Relaxed structures: SrLu2S2H4

A uniaxial stress strained SrLu2S2H4 along [100]. Positive strain is tensile. Indices refer to the conventional cell of the ordered crystal (I4/mmm). The atoms and the rest of the lattice relaxed, so that the only stress is the imposed one.

SrLu2S2H4 (I4/mmm), relaxed in LDA (VASP):
{"group": "I4/mmm", "cell": {"a": 3.653, "c": 18.481}, "sites": [["H", "8g", 0, 0.5, 0.0819], ["Lu", "4e", 0, 0, 0.345], ["S", "4e", 0, 0, 0.1964], ["Sr", "2a", 0, 0, 0]]}

SrLu2S2H4 (I4/mmm), relaxed in r2SCAN+D3(BJ) (our DFT code):
{"group": "I4/mmm", "cell": {"a": 3.71, "c": 18.723}, "sites": [["H", "8g", 0, 0.5, 0.0806], ["Lu", "4e", 0, 0, 0.3449], ["S", "4e", 0, 0, 0.1962], ["Sr", "2a", 0, 0, 0]]}

SrLu2S2H4 (I4/mmm), relaxed in AM05 (SIESTA):
{"group": "I4/mmm", "cell": {"a": 3.693, "c": 18.688}, "sites": [["H", "8g", 0, 0.5, 0.0815], ["Lu", "4e", 0, 0, 0.3451], ["S", "4e", 0, 0, 0.1967], ["Sr", "2a", 0, 0, 0]]}

SrLu2S2H4 (I4/mmm), -0.5% uniaxial strain along [100], relaxed in HSE06 (our DFT code):
{"group": "Immm", "cell": {"a": 3.72, "b": 3.741, "c": 18.871}, "sites": [["H", "4j", 0, 0.5, 0.0803], ["H", "4j", 0, 0.5, 0.4195], ["Lu", "4i", 0, 0, 0.3445], ["S", "4i", 0, 0, 0.1964], ["Sr", "2a", 0, 0, 0]]}

SrLu2S2H4 (I4/mmm), -0.5% uniaxial strain along [100], relaxed in PBEsol (our DFT code):
{"group": "Immm", "cell": {"a": 3.666, "b": 3.687, "c": 18.669}, "sites": [["H", "4j", 0, 0.5, 0.0815], ["H", "4j", 0, 0.5, 0.4183], ["Lu", "4i", 0, 0, 0.3448], ["S", "4i", 0, 0, 0.1965], ["Sr", "2a", 0, 0, 0]]}

SrLu2S2H4 (I4/mmm), -0.5% uniaxial strain along [100], relaxed in r2SCAN (our DFT code):
{"group": "Immm", "cell": {"a": 3.71, "b": 3.731, "c": 18.869}, "sites": [["H", "4j", 0, 0.5, 0.0806], ["H", "4j", 0, 0.5, 0.4193], ["Lu", "4i", 0, 0, 0.3447], ["S", "4i", 0, 0, 0.1963], ["Sr", "2a", 0, 0, 0]]}

SrLu2S2H4 (I4/mmm), -0.5% uniaxial strain along [100], relaxed in LDA (VASP):
{"group": "Immm", "cell": {"a": 3.635, "b": 3.656, "c": 18.51}, "sites": [["H", "4j", 0, 0.5, 0.0818], ["H", "4j", 0, 0.5, 0.4179], ["Lu", "4i", 0, 0, 0.345], ["S", "4i", 0, 0, 0.1965], ["Sr", "2a", 0, 0, 0]]}

SrLu2S2H4 (I4/mmm), -0.5% uniaxial strain along [100], relaxed in r2SCAN+D3(BJ) (our DFT code):
{"group": "Immm", "cell": {"a": 3.692, "b": 3.712, "c": 18.752}, "sites": [["H", "4j", 0, 0.5, 0.0805], ["H", "4j", 0, 0.5, 0.4193], ["Lu", "4i", 0, 0, 0.345], ["S", "4i", 0, 0, 0.1962], ["Sr", "2a", 0, 0, 0]]}

SrLu2S2H4 (I4/mmm), -0.5% uniaxial strain along [100], relaxed in AM05 (SIESTA):
{"group": "Immm", "cell": {"a": 3.674, "b": 3.695, "c": 18.716}, "sites": [["H", "4j", 0, 0.5, 0.0815], ["H", "4j", 0, 0.5, 0.4183], ["Lu", "4i", 0, 0, 0.3451], ["S", "4i", 0, 0, 0.1968], ["Sr", "2a", 0, 0, 0]]}

SrLu2S2H4 (I4/mmm), +0.5% uniaxial strain along [100], relaxed in HSE06 (our DFT code):
{"group": "Immm", "cell": {"a": 3.736, "b": 3.757, "c": 18.814}, "sites": [["H", "4j", 0, 0.5, 0.0803], ["H", "4j", 0, 0.5, 0.4196], ["Lu", "4i", 0, 0, 0.3443], ["S", "4i", 0, 0, 0.1962], ["Sr", "2a", 0, 0, 0]]}

SrLu2S2H4 (I4/mmm), +0.5% uniaxial strain along [100], relaxed in PBEsol (our DFT code):
{"group": "Immm", "cell": {"a": 3.682, "b": 3.703, "c": 18.611}, "sites": [["H", "4j", 0, 0.5, 0.0815], ["H", "4j", 0, 0.5, 0.4183], ["Lu", "4i", 0, 0, 0.3447], ["S", "4i", 0, 0, 0.1964], ["Sr", "2a", 0, 0, 0]]}

SrLu2S2H4 (I4/mmm), +0.5% uniaxial strain along [100], relaxed in r2SCAN (our DFT code):
{"group": "Immm", "cell": {"a": 3.727, "b": 3.748, "c": 18.81}, "sites": [["H", "4j", 0, 0.5, 0.0806], ["H", "4j", 0, 0.5, 0.4193], ["Lu", "4i", 0, 0, 0.3445], ["S", "4i", 0, 0, 0.1962], ["Sr", "2a", 0, 0, 0]]}

SrLu2S2H4 (I4/mmm), +0.5% uniaxial strain along [100], relaxed in LDA (VASP):
{"group": "Immm", "cell": {"a": 3.65, "b": 3.672, "c": 18.451}, "sites": [["H", "4j", 0, 0.5, 0.0818], ["H", "4j", 0, 0.5, 0.418], ["Lu", "4i", 0, 0, 0.3449], ["S", "4i", 0, 0, 0.1963], ["Sr", "2a", 0, 0, 0]]}

SrLu2S2H4 (I4/mmm), +0.5% uniaxial strain along [100], relaxed in r2SCAN+D3(BJ) (our DFT code):
{"group": "Immm", "cell": {"a": 3.708, "b": 3.729, "c": 18.694}, "sites": [["H", "4j", 0, 0.5, 0.0805], ["H", "4j", 0, 0.5, 0.4194], ["Lu", "4i", 0, 0, 0.3449], ["S", "4i", 0, 0, 0.1961], ["Sr", "2a", 0, 0, 0]]}

SrLu2S2H4 (I4/mmm), +0.5% uniaxial strain along [100], relaxed in AM05 (SIESTA):
{"group": "Immm", "cell": {"a": 3.69, "b": 3.711, "c": 18.66}, "sites": [["H", "4j", 0, 0.5, 0.0814], ["H", "4j", 0, 0.5, 0.4184], ["Lu", "4i", 0, 0, 0.345], ["S", "4i", 0, 0, 0.1966], ["Sr", "2a", 0, 0, 0]]}

SrLu2S2H4 (I4/mmm), +1% uniaxial strain along [100], relaxed in HSE06 (our DFT code):
{"group": "Immm", "cell": {"a": 3.734, "b": 3.776, "c": 18.787}, "sites": [["H", "4j", 0, 0.5, 0.0802], ["H", "4j", 0, 0.5, 0.4195], ["Lu", "4i", 0, 0, 0.3443], ["S", "4i", 0, 0, 0.1962], ["Sr", "2a", 0, 0, 0]]}

SrLu2S2H4 (I4/mmm), +1% uniaxial strain along [100], relaxed in PBEsol (our DFT code):
{"group": "Immm", "cell": {"a": 3.679, "b": 3.721, "c": 18.583}, "sites": [["H", "4j", 0, 0.5, 0.0814], ["H", "4j", 0, 0.5, 0.4182], ["Lu", "4i", 0, 0, 0.3447], ["S", "4i", 0, 0, 0.1963], ["Sr", "2a", 0, 0, 0]]}

SrLu2S2H4 (I4/mmm), +1% uniaxial strain along [100], relaxed in r2SCAN (our DFT code):
{"group": "Immm", "cell": {"a": 3.725, "b": 3.766, "c": 18.782}, "sites": [["H", "4j", 0, 0.5, 0.0805], ["H", "4j", 0, 0.5, 0.4193], ["Lu", "4i", 0, 0, 0.3445], ["S", "4i", 0, 0, 0.1961], ["Sr", "2a", 0, 0, 0]]}

SrLu2S2H4 (I4/mmm), +1% uniaxial strain along [100], relaxed in LDA (VASP):
{"group": "Immm", "cell": {"a": 3.648, "b": 3.69, "c": 18.423}, "sites": [["H", "4j", 0, 0.5, 0.0816], ["H", "4j", 0, 0.5, 0.4179], ["Lu", "4i", 0, 0, 0.3449], ["S", "4i", 0, 0, 0.1963], ["Sr", "2a", 0, 0, 0]]}

SrLu2S2H4 (I4/mmm), +1% uniaxial strain along [100], relaxed in r2SCAN+D3(BJ) (our DFT code):
{"group": "Immm", "cell": {"a": 3.706, "b": 3.747, "c": 18.665}, "sites": [["H", "4j", 0, 0.5, 0.0804], ["H", "4j", 0, 0.5, 0.4193], ["Lu", "4i", 0, 0, 0.3448], ["S", "4i", 0, 0, 0.1961], ["Sr", "2a", 0, 0, 0]]}

SrLu2S2H4 (I4/mmm), +1% uniaxial strain along [100], relaxed in AM05 (SIESTA):
{"group": "Immm", "cell": {"a": 3.688, "b": 3.73, "c": 18.632}, "sites": [["H", "4j", 0, 0.5, 0.0813], ["H", "4j", 0, 0.5, 0.4183], ["Lu", "4i", 0, 0, 0.3449], ["S", "4i", 0, 0, 0.1965], ["Sr", "2a", 0, 0, 0]]}

SrLu2S2H4 (I4/mmm), +1% uniaxial strain along [100], other dimensions held, relaxed in HSE06 (our DFT code):
{"group": "Immm", "cell": {"a": 3.739, "b": 3.776, "c": 18.843}, "sites": [["H", "4j", 0, 0.5, 0.0803], ["H", "4j", 0, 0.5, 0.4195], ["Lu", "4i", 0, 0, 0.3442], ["S", "4i", 0, 0, 0.1963], ["Sr", "2a", 0, 0, 0]]}

SrLu2S2H4 (I4/mmm), +1% uniaxial strain along [100], other dimensions held, relaxed in PBEsol (our DFT code):
{"group": "Immm", "cell": {"a": 3.684, "b": 3.721, "c": 18.64}, "sites": [["H", "4j", 0, 0.5, 0.0815], ["H", "4j", 0, 0.5, 0.4182], ["Lu", "4i", 0, 0, 0.3446], ["S", "4i", 0, 0, 0.1964], ["Sr", "2a", 0, 0, 0]]}

SrLu2S2H4 (I4/mmm), +1% uniaxial strain along [100], other dimensions held, relaxed in r2SCAN (our DFT code):
{"group": "Immm", "cell": {"a": 3.729, "b": 3.766, "c": 18.841}, "sites": [["H", "4j", 0, 0.5, 0.0806], ["H", "4j", 0, 0.5, 0.4192], ["Lu", "4i", 0, 0, 0.3444], ["S", "4i", 0, 0, 0.1962], ["Sr", "2a", 0, 0, 0]]}

SrLu2S2H4 (I4/mmm), +1% uniaxial strain along [100], other dimensions held, relaxed in LDA (VASP):
{"group": "Immm", "cell": {"a": 3.654, "b": 3.69, "c": 18.48}, "sites": [["H", "4j", 0, 0.5, 0.0817], ["H", "4j", 0, 0.5, 0.4179], ["Lu", "4i", 0, 0, 0.3448], ["S", "4i", 0, 0, 0.1963], ["Sr", "2a", 0, 0, 0]]}

SrLu2S2H4 (I4/mmm), +1% uniaxial strain along [100], other dimensions held, relaxed in r2SCAN+D3(BJ) (our DFT code):
{"group": "Immm", "cell": {"a": 3.71, "b": 3.747, "c": 18.722}, "sites": [["H", "4j", 0, 0.5, 0.0805], ["H", "4j", 0, 0.5, 0.4193], ["Lu", "4i", 0, 0, 0.3447], ["S", "4i", 0, 0, 0.1961], ["Sr", "2a", 0, 0, 0]]}

SrLu2S2H4 (I4/mmm), +1% uniaxial strain along [100], other dimensions held, relaxed in AM05 (SIESTA):
{"group": "Immm", "cell": {"a": 3.693, "b": 3.73, "c": 18.688}, "sites": [["H", "4j", 0, 0.5, 0.0814], ["H", "4j", 0, 0.5, 0.4183], ["Lu", "4i", 0, 0, 0.3448], ["S", "4i", 0, 0, 0.1966], ["Sr", "2a", 0, 0, 0]]}
